Relaxed structures: AgIn2SbTe2

In AgIn2SbTe2, a fraction x of the Sb atoms was replaced by Bi. Every composition used one cell of 12 atoms with 2 of these sites, and the atoms and the lattice relaxed.

AgIn2SbTe2 (I-4m2), relaxed in PBEsol (our DFT code):
{"group": "I-4m2", "cell": {"a": 4.564, "c": 19.355}, "sites": [["Ag", "2a", 0, 0, 0], ["In", "4e", 0, 0, 0.3346], ["Sb", "2c", 0, 0.5, 0.25], ["Te", "4f", 0, 0.5, 0.5785]]}

AgIn2SbTe2 (started in I-4m2), relaxed in BEEF-vdW (VASP):
{"group": "F222", "cell": {"a": 6.626, "b": 6.628, "c": 20.032}, "sites": [["Ag", "4a", 0, 0, 0], ["In", "8g", 0, 0, 0.3336], ["Sb", "4d", 0.25, 0.25, 0.75], ["Te", "8h", 0.25, 0.25, 0.0809]]}

AgIn2SbTe2 (I-4m2), relaxed in r2SCAN+SOC (our DFT code):
{"group": "I-4m2", "cell": {"a": 4.593, "c": 19.647}, "sites": [["Ag", "2a", 0, 0, 0], ["In", "4e", 0, 0, 0.3337], ["Sb", "2c", 0, 0.5, 0.25], ["Te", "4f", 0, 0.5, 0.5807]]}

AgIn2SbTe2 (I-4m2), relaxed in LDA (CP2K):
{"group": "I-4m2", "cell": {"a": 4.532, "c": 19.255}, "sites": [["Ag", "2a", 0, 0, 0], ["In", "4e", 0, 0, 0.3341], ["Sb", "2c", 0, 0.5, 0.25], ["Te", "4f", 0, 0.5, 0.579]]}

Ag2In4BiSbTe4 (C222), relaxed in PBEsol (our DFT code):
{"group": "C222", "cell": {"a": 6.494, "b": 19.407, "c": 6.495}, "sites": [["Ag", "4k", 0.25, 0.25, 0.7489], ["Bi", "2c", 0, 0.5, 0.5], ["In", "8l", 0.2465, 0.0863, 0.2462], ["Sb", "2a", 0, 0, 0], ["Te", "4g", 0, 0.3272, 0], ["Te", "4h", 0, 0.1723, 0.5]]}

Ag2In4BiSbTe4 (C222), relaxed in BEEF-vdW (VASP):
{"group": "C222", "cell": {"a": 6.678, "b": 20.089, "c": 6.678}, "sites": [["Ag", "4k", 0.25, 0.25, 0.7485], ["Bi", "2c", 0, 0.5, 0.5], ["In", "8l", 0.2464, 0.0855, 0.2459], ["Sb", "2a", 0, 0, 0], ["Te", "4g", 0, 0.3294, 0], ["Te", "4h", 0, 0.1701, 0.5]]}

Ag2In4BiSbTe4 (C222), relaxed in r2SCAN+SOC (our DFT code):
{"group": "C222", "cell": {"a": 6.539, "b": 19.701, "c": 6.54}, "sites": [["Ag", "4k", 0.25, 0.25, 0.7488], ["Bi", "2c", 0, 0.5, 0.5], ["In", "8l", 0.2465, 0.0854, 0.2462], ["Sb", "2a", 0, 0, 0], ["Te", "4g", 0, 0.3294, 0], ["Te", "4h", 0, 0.1702, 0.5]]}

Ag2In4BiSbTe4 (C222), relaxed in LDA (CP2K):
{"group": "C222", "cell": {"a": 6.445, "b": 19.301, "c": 6.445}, "sites": [["Ag", "4k", 0.25, 0.25, 0.751], ["Bi", "2a", 0, 0, 0], ["In", "8l", 0.2468, 0.4144, 0.2535], ["Sb", "2c", 0, 0.5, 0.5], ["Te", "4g", 0, 0.3283, 0], ["Te", "4h", 0, 0.1722, 0.5]]}

AgIn2BiTe2 (I-4m2), relaxed in r2SCAN (our DFT code):
{"group": "I-4m2", "cell": {"a": 4.649, "c": 19.769}, "sites": [["Ag", "2a", 0, 0, 0], ["Bi", "2d", 0, 0.5, 0.75], ["In", "4e", 0, 0, 0.337], ["Te", "4f", 0, 0.5, 0.0786]]}

AgIn2BiTe2 (I-4m2), relaxed in PBEsol (our DFT code):
{"group": "I-4m2", "cell": {"a": 4.618, "c": 19.488}, "sites": [["Ag", "2a", 0, 0, 0], ["Bi", "2d", 0, 0.5, 0.75], ["In", "4e", 0, 0, 0.338], ["Te", "4f", 0, 0.5, 0.0764]]}

AgIn2BiTe2 (I-4m2), relaxed in LDA (CP2K):
{"group": "I-4m2", "cell": {"a": 4.58, "c": 19.368}, "sites": [["Ag", "2a", 0, 0, 0], ["Bi", "2d", 0, 0.5, 0.75], ["In", "4e", 0, 0, 0.3371], ["Te", "4f", 0, 0.5, 0.0771]]}
